Relaxed surfaces of CeV2O5 (Pbam)

Miller indices refer to the conventional cell with roughly a = 7.6 Å, b = 8.7 Å, c = 5.9 Å. A slab's termination, or an adsorbate's site, needn't be the most stable one. Unless it was free, the lattice is the bulk crystal's, which may come from another functional.

A (101) slab (12 Ce, 60 O and 24 V atoms, net moment 48 μB), relaxed in r2SCAN:
96
Lattice="8.7102 0 0 0 9.5146 0 0 0 28.2298" pbc="T T F"
O 1.275 0.368 7.428
O 3.866 2.618 7.967
Ce 1.439 2.66 8.062
O 2.458 4.873 8.108
O 0.688 7.311 8.066
V 5.287 7.779 8.059
O 6.913 8.598 8.34
O 4.223 9.128 8.34
V 0.022 9.158 8.314
V 4.196 4.281 8.534
O 8.684 4.501 8.598
O 4.942 6.108 8.612
O 8.104 1.493 8.765
Ce 5.754 1.391 8.986
V 1.16 5.98 8.976
O 6.042 3.652 9.073
V 7.42 4.505 9.95
O 0.407 9.047 10.141
O 1.802 1.934 10.165
O 2.515 6.671 10.197
Ce 2.805 9.008 10.275
O 3.711 4.208 10.373
O 0.046 6.004 10.568
V 4.358 6.057 10.615
V 8.629 1.409 10.702
O 4.278 1.363 10.87
O 6.233 5.522 11.048
O 4.859 7.935 11.031
O 6.794 0.74 11.113
O 8.078 3.236 11.064
Ce 7.221 7.765 11.23
V 3.114 2.852 11.324
V 5.534 1.445 12.39
O 0.609 1.136 12.537
O 1.846 3.579 12.547
O 3.919 5.939 12.528
Ce 1.526 5.983 12.484
O 2.489 8.385 12.539
O 4.368 2.92 12.847
V 8.695 3.007 12.92
V 4.368 7.799 12.982
O 0.012 7.882 13.115
O 4.967 0.138 13.378
O 6.853 2.402 13.394
Ce 5.88 4.759 13.416
O 8.251 4.873 13.378
O 6.239 7.206 13.416
V 1.189 9.364 13.563
V 7.521 7.913 14.667
O 2.471 0.556 14.814
Ce 2.831 3.003 14.814
O 1.857 5.36 14.836
O 0.459 2.89 14.852
O 3.743 7.625 14.852
O 8.698 9.395 15.115
V 4.342 9.478 15.248
V 0.015 4.756 15.31
O 4.342 4.842 15.383
O 4.792 1.823 15.702
Ce 7.184 1.78 15.745
O 6.864 4.183 15.682
O 8.102 6.626 15.693
O 6.221 8.892 15.691
V 3.176 6.318 15.84
V 5.596 4.91 16.906
Ce 1.49 9.511 17
O 1.916 7.022 17.117
O 2.477 2.241 17.182
O 0.632 4.526 17.166
O 3.851 9.342 17.199
O 4.432 6.399 17.36
V 0.081 6.353 17.528
V 4.352 1.705 17.615
O 8.664 1.758 17.662
O 4.999 3.554 17.857
O 6.195 1.092 18.033
Ce 5.905 8.268 17.955
O 6.908 5.828 18.064
O 8.303 8.23 18.089
V 1.29 3.258 18.28
O 2.668 4.11 19.157
Ce 2.956 6.371 19.244
V 7.551 1.782 19.254
O 0.606 6.27 19.464
O 3.768 1.654 19.618
O 0.027 3.261 19.632
V 4.514 3.481 19.696
O 4.487 8.149 19.89
V 8.688 8.119 19.916
O 1.797 8.679 19.89
O 6.252 2.889 20.121
O 8.022 0.451 20.164
Ce 7.271 5.102 20.167
V 3.423 9.498 20.171
O 4.844 5.144 20.263
O 7.435 7.395 20.802

A (201) slab (16 Ce, 80 O and 32 V atoms, net moment 64 μB), relaxed in r2SCAN with the first 52 atoms held:
128
Lattice="8.7102 0 0 0 13.7534 0 0 0 27.8564" pbc="T T F"
V 1.198 3.473 11.6
V 3.157 10.35 11.6
O 0 1.937 11.655
Ce 2.834 6.852 11.689
O 4.355 8.814 11.655
Ce 1.521 13.729 11.689
O 0.462 6.78 11.798
O 3.893 13.657 11.798
O 6.218 1.399 12.179
O 6.848 8.276 12.179
O 2.492 4.56 12.512
O 1.863 11.437 12.512
O 4.817 6.055 12.893
O 8.248 12.932 12.893
O 0 4.022 13.036
Ce 7.19 5.983 13.002
O 4.355 10.898 13.036
Ce 5.876 12.86 13.002
V 7.512 2.486 13.091
V 4.355 4.151 13.121
V 5.553 9.363 13.091
V 0 11.027 13.121
O 3.736 2.281 13.401
O 0.619 9.158 13.401
O 6.218 3.75 13.735
O 6.848 10.627 13.735
O 1.863 0.113 14.121
O 2.492 6.99 14.121
O 8.091 1.582 14.456
O 4.974 8.459 14.456
V 4.355 6.589 14.735
V 0 13.466 14.735
V 3.157 1.377 14.766
O 0 6.718 14.821
V 1.198 8.254 14.766
O 4.355 13.595 14.821
Ce 1.521 4.757 14.855
Ce 2.834 11.633 14.855
O 3.893 4.685 14.963
O 0.462 11.561 14.963
O 6.218 6.18 15.344
O 6.848 13.056 15.344
O 1.863 2.464 15.678
O 2.492 9.341 15.678
O 8.248 3.959 16.059
O 4.817 10.836 16.059
O 4.355 1.926 16.201
Ce 5.876 3.887 16.167
O 0 8.802 16.201
Ce 7.19 10.764 16.167
V 5.553 0.39 16.256
V 7.512 7.267 16.256
O 1.776 4.106 7.741
O 2.579 10.983 7.741
O 8.052 5.637 8.295
O 5.013 12.514 8.295
O 0.4 2.003 8.622
Ce 2.78 2.075 8.633
V 0.058 3.827 8.559
O 3.955 8.88 8.622
Ce 1.576 8.952 8.633
V 4.297 10.704 8.559
O 4.235 3.962 8.678
O 0.12 10.839 8.678
V 2.775 5.189 8.918
V 1.58 12.065 8.918
O 1.757 6.766 9.253
O 2.598 13.643 9.253
O 6.992 3.395 9.385
O 6.073 10.272 9.385
O 4.877 1.25 9.687
O 8.189 8.127 9.687
V 8.649 6.266 9.813
V 4.416 13.143 9.813
Ce 7.274 1.138 9.925
V 5.596 4.512 9.86
O 4.264 6.118 9.93
Ce 5.791 8.015 9.925
V 7.469 11.388 9.86
O 0.091 12.995 9.93
O 1.054 4.524 10.108
O 3.302 11.401 10.108
O 6.843 5.824 10.635
O 6.222 12.7 10.635
O 2.49 2.185 10.931
O 1.865 9.062 10.931
O 4.929 3.678 11.317
O 8.137 10.555 11.317
V 4.371 1.822 11.578
V 8.695 8.699 11.578
V 0.016 2.041 16.278
V 4.339 8.918 16.278
O 0.574 0.185 16.539
O 3.782 7.062 16.539
O 6.845 1.678 16.925
O 6.22 8.555 16.925
O 1.867 4.916 17.222
O 2.488 11.793 17.222
O 7.657 6.216 17.749
O 5.409 13.092 17.749
Ce 2.919 2.725 17.931
O 4.447 4.622 17.926
Ce 1.436 9.602 17.931
O 8.619 11.499 17.926
V 0.061 4.474 18.043
V 3.114 6.228 17.996
V 4.294 11.351 18.043
V 1.241 13.105 17.996
O 0.521 2.613 18.169
O 3.834 9.49 18.169
O 2.637 0.468 18.472
O 1.718 7.345 18.472
O 6.953 3.973 18.603
O 6.112 10.85 18.603
V 5.935 5.551 18.938
V 7.13 12.428 18.938
Ce 7.135 1.788 19.223
O 4.755 1.86 19.234
O 4.475 6.778 19.178
Ce 5.931 8.665 19.223
O 8.31 8.737 19.234
O 8.59 13.655 19.178
V 4.413 0.036 19.297
V 8.652 6.912 19.297
O 0.658 5.103 19.561
O 3.697 11.979 19.561
O 6.934 6.634 20.115
O 6.131 13.511 20.115

A (100) slab (8 Ce, 40 O and 16 V atoms, net moment 32 μB), relaxed in r2SCAN with the first 26 atoms held:
64
Lattice="5.7338 0 0 0 8.7102 0 0 0 29.5003" pbc="T T F"
V 2.867 5.553 11.958
O 1.457 6.848 12.118
O 4.277 6.848 12.118
V 1.462 0 12.852
V 4.272 0 12.852
O 1.617 4.355 12.852
O 4.117 4.355 12.852
O 1.457 1.863 13.586
O 4.277 1.863 13.586
V 2.867 3.157 13.746
Ce 0 5.876 13.963
O 2.867 8.091 14.118
O 0 8.248 14.093
O 2.867 3.736 15.383
O 0 3.893 15.407
Ce 0 1.521 15.537
V 2.867 7.512 15.755
O 1.457 6.218 15.915
O 4.277 6.218 15.915
O 1.617 0 16.648
O 4.117 0 16.648
V 1.462 4.355 16.648
V 4.272 4.355 16.648
O 1.457 2.492 17.382
O 4.277 2.492 17.382
V 2.867 1.198 17.542
O 2.861 3.746 7.923
O 0.004 3.76 7.873
Ce 0 1.636 8.278
V 2.866 7.34 8.353
O 1.445 6.239 8.46
O 4.283 6.238 8.471
O 1.605 0.079 8.934
O 4.125 0.084 8.929
V 1.505 4.384 8.972
V 4.236 4.388 8.995
V 2.867 1.208 9.931
O 1.44 2.511 9.868
O 4.292 2.514 9.872
Ce 0.001 7.153 10.189
O 0.006 4.78 10.27
O 2.862 4.944 10.339
O 0 0.468 11.599
O 2.867 0.58 11.551
Ce 0.002 2.867 11.797
Ce 0.002 7.222 17.703
O 0 4.823 17.901
O 2.867 4.935 17.949
O 0.006 0.425 19.23
O 2.862 0.589 19.161
Ce 0.001 2.798 19.312
V 2.867 5.563 19.57
O 1.44 6.867 19.633
O 4.292 6.869 19.628
V 1.505 0.029 20.529
V 4.236 0.033 20.506
O 1.605 4.434 20.567
O 4.125 4.439 20.572
O 1.445 1.884 21.041
O 4.283 1.883 21.03
V 2.866 2.985 21.147
Ce 0 5.991 21.222
O 0.004 8.115 21.627
O 2.861 8.101 21.577

A (111) slab (12 Ce, 60 O and 24 V atoms, net moment 48 μB), relaxed in r2SCAN:
96
Lattice="9.5146 0 0 3.4554 9.8389 0 0 0 27.5034" pbc="T T F"
O 8.276 1.448 7.755
Ce 2.234 4.352 8.062
O 9.538 4.602 8.096
O 4.415 5.503 8.174
V 9.736 0.932 8.697
O 5.774 7.975 8.689
O 1.635 2.219 8.762
V 7.082 2.33 8.84
O 11.607 6.572 8.808
V 4.008 7.133 8.757
O 8.568 7.096 8.841
O 3.357 8.928 8.828
O 5.23 2.499 9.142
Ce 10.366 8.613 9.109
V 8.637 5.354 9.395
O 8.228 9.447 9.623
V 7.071 7.927 9.761
O 7.654 3.71 9.889
O 7.073 0.949 10.144
O 2.762 4.186 10.257
Ce 5.232 4.585 10.42
V 5.136 1.208 10.577
O 9.902 1.154 10.625
O 7.027 6.17 10.564
O 4.026 6.716 10.57
V 1.898 2.444 10.672
O 9.798 5.433 10.769
V 11.638 6.08 10.793
O 3.245 1.482 11.202
O 11.07 7.983 11.179
O 6.358 8.505 11.475
Ce 3.973 8.845 11.701
Ce 8.191 2.302 11.94
O 5.7 2.585 11.915
O 10.515 3.164 12.2
O 8.795 9.685 12.162
V 3.47 0.157 12.686
V 9.976 5.063 12.673
O 2.317 5.783 12.733
V 10.076 8.675 12.709
O 5.057 4.969 12.821
O 8.133 0.035 12.878
O 8.098 4.46 12.888
Ce 6.981 6.608 12.998
O 9.389 6.939 13.175
O 1.595 0.343 13.316
V 5.024 3.208 13.621
O 4.66 7.414 13.571
O 4.003 1.624 13.933
V 3.639 5.83 13.883
O 7.068 8.695 14.187
O 8.788 2.1 14.328
Ce 1.682 2.43 14.506
O 10.08 4.578 14.616
O 10.045 9.003 14.625
O 3.606 4.069 14.683
V 8.101 0.363 14.794
O 6.346 3.255 14.771
V 8.202 3.975 14.83
V 5.193 8.881 14.818
O 7.663 5.874 15.303
O 3.324 9.192 15.342
O 2.963 6.453 15.589
Ce 9.987 6.736 15.563
Ce 4.69 0.193 15.803
O 2.305 0.533 16.028
O 7.108 1.055 16.324
O 5.418 7.556 16.301
V 6.539 2.958 16.711
O 8.38 3.605 16.735
V 6.765 6.594 16.831
O 4.637 2.322 16.933
O 1.636 2.868 16.939
V 3.528 7.83 16.926
O 8.276 7.884 16.878
Ce 3.431 4.453 17.083
O 5.902 4.852 17.246
O 11.104 8.089 17.359
O 10.524 5.328 17.614
V 1.592 1.111 17.742
O 3.891 9.43 17.88
V 9.541 3.684 18.109
Ce 7.812 0.425 18.394
O 3.433 6.539 18.361
O 5.306 0.11 18.676
V 4.655 1.905 18.746
O 9.609 1.942 18.662
O 6.571 2.466 18.695
V 11.095 6.708 18.664
O 7.028 6.819 18.742
O 2.889 1.063 18.814
V 8.442 8.106 18.806
O 4.248 3.535 19.33
O 8.64 4.436 19.407
Ce 6.43 4.686 19.441
O 9.902 7.59 19.748

A (130) slab (16 Ce, 80 O and 32 V atoms, net moment 64 μB), relaxed in r2SCAN:
128
Lattice="5.7338 0 0 0 24.387 0 0 0 26.4276" pbc="T T F"
O 2.792 3.141 7.911
O 2.273 11.749 7.888
O 4.669 19.661 8.125
O 3.527 23.933 8.138
O 5.661 2.184 8.315
O 1.6 8.629 8.272
O 4.502 8.807 8.345
O 2.383 20.791 8.602
Ce 0.117 6.929 8.741
Ce 0.281 10.598 8.719
O 2.95 17.263 8.894
V 2.916 22.567 8.93
V 1.376 3.219 9.035
V 4.224 3.28 9.009
O 2.859 14.5 9.03
V 3.323 19.1 9.005
O 5.709 14.668 9.146
O 5.698 4.536 9.246
V 2.821 12.676 9.185
V 1.471 15.944 9.294
V 4.324 15.91 9.337
O 0.039 17.168 9.337
V 3.022 8.433 9.408
Ce 5.386 0.306 9.584
Ce 0.282 20.69 9.678
O 1.367 22.936 9.846
O 2.788 4.504 10.035
O 4.369 22.434 10.022
O 4.329 12.057 10.053
O 4.12 7.073 10.311
O 1.481 12.161 10.333
O 1.589 7.142 10.454
O 1.408 2.161 10.581
O 4.184 2.217 10.565
O 4.222 19.297 10.645
O 2.877 9.714 10.688
O 1.681 19.11 10.658
O 0.058 9.673 10.793
V 2.832 5.807 11.136
O 1.487 15.759 11.197
O 4.228 15.856 11.185
Ce 5.733 13.724 11.358
V 1.53 10.646 11.741
V 4.268 10.658 11.655
Ce 0.06 17.73 11.709
O 2.948 24.201 11.727
V 2.824 1.568 11.78
O 5.718 24.156 11.939
V 2.877 19.642 12.046
O 0.066 21.473 12.001
V 4.293 22.751 12.014
V 1.485 22.869 11.962
O 2.828 21.39 12.095
Ce 5.723 3.587 12.193
Ce 5.698 7.63 12.233
O 1.432 5.485 12.419
O 4.243 5.48 12.418
V 2.858 15.465 12.494
O 0.011 11.649 12.566
O 2.92 11.65 12.717
O 1.604 1.991 13.225
O 4.13 1.99 13.202
O 1.45 9.334 13.228
O 4.269 9.32 13.163
O 4.136 14.183 13.177
O 4.284 19.034 13.2
O 1.598 14.185 13.25
O 1.465 19.048 13.265
O 2.814 16.718 13.711
V 2.876 12.903 13.934
O 5.723 16.719 13.861
O 1.49 22.888 14.01
O 4.302 22.883 14.008
Ce 0.011 0.394 14.234
Ce 0.036 20.738 14.194
O 2.905 6.978 14.332
V 1.441 5.617 14.414
O 5.668 6.895 14.427
V 2.857 8.726 14.382
O 0.016 4.212 14.488
V 4.249 5.5 14.465
V 2.909 2.413 14.647
O 2.786 4.167 14.7
Ce 5.674 10.638 14.718
V 4.204 17.722 14.686
V 1.465 17.71 14.773
Ce 0.001 14.644 15.07
O 1.506 12.512 15.243
O 4.247 12.609 15.23
V 2.901 22.561 15.292
O 5.676 18.695 15.635
O 2.857 18.654 15.74
O 4.326 1.82 15.846
O 1.512 9.071 15.782
O 4.053 9.258 15.77
O 1.549 1.764 15.862
O 4.145 21.226 15.973
O 4.252 16.207 16.094
O 1.614 21.295 16.117
O 1.365 5.934 16.405
O 1.405 16.311 16.375
O 2.946 23.864 16.393
O 4.366 5.432 16.582
Ce 5.452 7.678 16.749
Ce 0.348 3.675 16.844
V 2.712 19.935 17.019
O 5.695 11.2 17.09
V 4.263 12.424 17.133
V 1.41 12.458 17.091
V 2.913 15.692 17.243
O 0.036 23.832 17.182
O 0.024 13.7 17.281
V 1.51 0.701 17.419
V 4.358 0.762 17.392
V 2.411 9.268 17.422
O 2.875 13.868 17.398
V 2.818 5.801 17.498
O 2.784 11.105 17.533
Ce 5.453 17.77 17.709
Ce 5.617 21.439 17.686
O 3.351 7.577 17.825
O 0.073 1.797 18.112
O 1.232 19.561 18.082
O 4.134 19.739 18.156
O 2.207 4.436 18.29
O 1.064 8.707 18.302
O 2.942 0.84 18.516
O 3.461 16.619 18.54

A (121) slab (16 Ce, 80 O and 32 V atoms, net moment 64 μB), relaxed in r2SCAN with the first 54 atoms held:
128
Lattice="9.5146 0 0 -2.6039 12.6339 0 0 0 28.736" pbc="T T F"
V 0.455 1.879 11.986
V -0.881 8.162 12.018
O 5.085 1.756 12.103
O 1.464 10.814 12.066
O 2.312 2.565 12.187
Ce 3.916 5.817 12.151
V 2.441 12.451 12.294
V 5.471 9.443 12.452
O 6.192 11.221 12.548
O 6.777 8.329 12.713
Ce 6.946 3.254 12.776
Ce -0.887 11.447 12.805
O -0.718 6.371 12.868
O -0.133 3.48 13.033
V 0.589 5.258 13.129
V 3.618 2.249 13.287
Ce 2.143 8.884 13.431
O 3.747 12.136 13.394
O 3.578 0.311 13.478
O 4.596 3.887 13.516
V 8.208 0.188 13.595
O 0.565 0.81 13.641
V 6.94 6.538 13.563
O 2.055 6.416 13.68
O -0.293 9.129 13.669
O 4.493 9.591 14.099
O 5.069 6.554 14.187
O 7.05 4.833 14.549
O 7.625 1.796 14.637
O 2.896 2.257 15.067
O 0.549 4.971 15.056
O 2.039 10.576 15.095
V 3.911 11.198 15.141
V 5.178 4.848 15.172
O 7.523 7.499 15.22
Ce 0.461 2.503 15.305
O -0.974 11.075 15.258
O 5.767 11.884 15.342
V -1.014 9.137 15.449
V 2.015 6.129 15.607
O 2.737 7.906 15.703
O 3.322 5.015 15.868
Ce 0.887 12.574 15.931
O 5.341 3.057 16.023
Ce 5.173 8.132 15.96
O 5.926 0.166 16.188
V 6.648 1.943 16.284
V 7.074 11.569 16.442
O 0.292 8.822 16.549
Ce 8.202 5.569 16.585
O 7.034 9.63 16.633
O 1.14 0.573 16.67
V 3.485 3.224 16.718
V 2.148 9.508 16.75
O 5.16 0.203 7.861
O 4.729 3.985 7.926
O 7.573 1.752 8.77
O 2.104 4.663 8.808
O 0.227 8.698 8.83
O -2.12 11.69 8.764
V 3.921 5.133 8.859
O 8.474 5.005 8.997
V 2.401 11.632 8.994
Ce 7.606 9.221 9.098
O 5.701 6.222 9.181
V 8.319 3.196 9.329
V 1.878 0.141 9.413
O 2.773 1.725 9.433
Ce 5.14 2.174 9.42
O 2.768 9.819 9.377
O 3.279 6.896 9.542
O 0.609 11.509 9.454
Ce 0.826 6.517 9.61
V 3.952 8.588 9.999
V 6.974 5.649 10.107
O 0.278 2.735 10.215
O -1.475 7.203 10.343
O 5.538 9.684 10.338
V 0.91 9.771 10.332
Ce 5.686 12.218 10.296
V 2.104 3.469 10.359
O 6.887 3.68 10.388
O 3.995 4.144 10.443
O 3.186 12.435 10.454
O 1.031 0.228 11.043
O -0.997 9.878 11.027
O 1.016 8.131 11.38
O 1.548 5.108 11.458
O 8.091 1.242 11.903
O 6.313 5.605 11.914
O 3.968 8.316 11.878
O 5.805 5.781 16.822
O 4.028 10.144 16.833
O 8.15 3.07 16.858
O 1.056 6.279 17.278
O 1.588 3.255 17.356
O 3.601 1.509 17.709
O 1.573 11.158 17.693
O -1.391 7.243 18.293
O 5.231 7.707 18.348
O 6.328 11.585 18.282
V 1.694 1.616 18.404
O 6.581 1.703 18.398
O 4.079 4.183 18.393
V 0.5 7.917 18.377
Ce 3.828 11.802 18.44
O 2.326 8.652 18.521
V 5.145 5.737 18.629
V 8.167 2.798 18.737
Ce 1.778 4.869 19.126
O -0.676 4.49 19.194
Ce 6.978 9.212 19.316
O -0.17 9.662 19.303
V 0.726 11.246 19.323
O -0.609 12.512 19.282
O -0.164 1.567 19.359
V 3.799 8.191 19.407
Ce 4.513 2.165 19.638
O 6.418 5.165 19.555
O 3.644 6.381 19.739
V -2.401 12.388 19.742
O 2.377 2.689 19.906
V 8.198 6.254 19.877
O 0.5 6.723 19.928
O 4.545 9.634 19.966
O 2.12 12.33 19.972
O 7.39 7.402 20.81
O 6.958 11.183 20.875

A (021) slab (16 Ce, 80 O and 32 V atoms, net moment 64 μB), relaxed in r2SCAN with the first 52 atoms held:
128
Lattice="7.5928 0 0 0 14.4004 0 0 0 28.717" pbc="T T F"
V 0 1.47 11.775
V 3.796 8.67 11.775
O 3.796 1.347 11.868
O 0 8.547 11.868
O 4.53 5.302 11.994
O 6.859 12.502 11.994
Ce 2.685 3.554 12.101
O 2.531 7.177 12.132
Ce 1.111 10.754 12.101
O 1.266 14.377 12.132
O 6.327 0.725 13.117
Ce 6.482 4.349 13.148
O 5.062 7.926 13.117
Ce 4.907 11.549 13.148
O 0.734 2.601 13.255
O 3.063 9.801 13.255
O 0 6.556 13.38
O 3.796 13.756 13.38
V 3.796 6.433 13.474
V 0 13.633 13.474
V 4.69 1.076 13.578
V 6.699 8.276 13.578
O 4.53 2.981 13.757
O 6.859 10.182 13.757
O 2.555 4.989 13.991
O 1.241 12.189 13.991
O 5.038 5.548 14.726
O 6.351 12.748 14.726
O 0.734 0.355 14.96
O 3.063 7.555 14.96
V 0.894 2.261 15.139
V 2.903 9.461 15.139
V 3.796 4.104 15.243
V 0 11.304 15.243
O 0 3.981 15.337
O 3.796 11.181 15.337
O 4.53 0.736 15.462
O 6.859 7.936 15.462
O 2.531 2.611 15.6
Ce 1.111 6.188 15.569
O 1.266 9.811 15.6
Ce 2.685 13.388 15.569
O 5.062 3.36 16.585
Ce 4.907 6.983 16.616
O 6.327 10.56 16.585
Ce 6.482 14.183 16.616
O 3.063 5.235 16.723
O 0.734 12.435 16.723
O 0 1.99 16.849
O 3.796 9.19 16.849
V 3.796 1.867 16.942
V 0 9.067 16.942
O 4.782 0.077 7.698
O 6.607 7.277 7.698
O 2.834 2.574 7.829
O 0.962 9.774 7.829
V 2.765 4.18 8.464
O 1.003 4.634 8.477
O 3.409 5.937 8.504
V 1.032 11.38 8.464
O 2.794 11.834 8.477
O 0.387 13.137 8.504
Ce 0.934 1.1 8.631
O 6.825 2.583 8.591
V 7.441 6.13 8.568
Ce 2.862 8.301 8.631
O 4.565 9.783 8.591
V 3.949 13.33 8.568
Ce 4.939 1.765 9.544
Ce 6.45 8.965 9.544
O 6.193 5.246 9.592
O 5.196 12.447 9.592
O 3.028 0.021 9.725
O 0.768 7.221 9.725
O 3.752 3.804 9.964
V 7.501 3.778 9.979
O 0.044 11.005 9.964
V 3.889 10.979 9.979
V 4.502 5.701 10.108
V 6.887 12.902 10.108
O 6.788 0.418 10.238
O 4.601 7.618 10.238
O 1.248 2.351 10.492
O 2.548 9.551 10.492
O 6.351 2.917 11.247
O 5.038 10.118 11.247
O 0.706 4.952 11.369
O 3.09 12.152 11.369
V 0.88 6.852 11.674
V 2.916 14.053 11.674
V 6.713 3.685 17.043
V 4.676 10.885 17.043
O 6.886 5.585 17.348
O 4.503 12.785 17.348
O 2.555 0.419 17.47
O 1.241 7.619 17.47
O 5.045 0.986 18.225
O 6.344 8.186 18.225
O 2.991 2.919 18.479
O 0.805 10.119 18.479
V 3.091 4.835 18.609
V 0.706 12.036 18.609
V 0.092 6.758 18.738
V 3.704 13.959 18.738
O 3.84 6.732 18.753
O 7.549 13.933 18.753
O 6.824 3.316 18.992
O 4.565 10.516 18.992
O 1.4 5.29 19.125
O 2.396 12.491 19.125
Ce 1.143 1.571 19.173
Ce 2.654 8.772 19.173
O 3.028 0.754 20.126
Ce 4.73 2.236 20.086
V 0.152 4.407 20.149
O 0.768 7.954 20.126
Ce 6.659 9.437 20.086
V 3.644 11.607 20.149
O 4.184 4.6 20.213
O 6.59 5.903 20.239
O 7.206 11.8 20.213
O 4.799 13.103 20.239
V 4.828 6.357 20.253
V 6.561 13.558 20.253
O 6.63 0.763 20.888
O 4.759 7.963 20.888
O 0.986 3.26 21.019
O 2.811 10.46 21.019
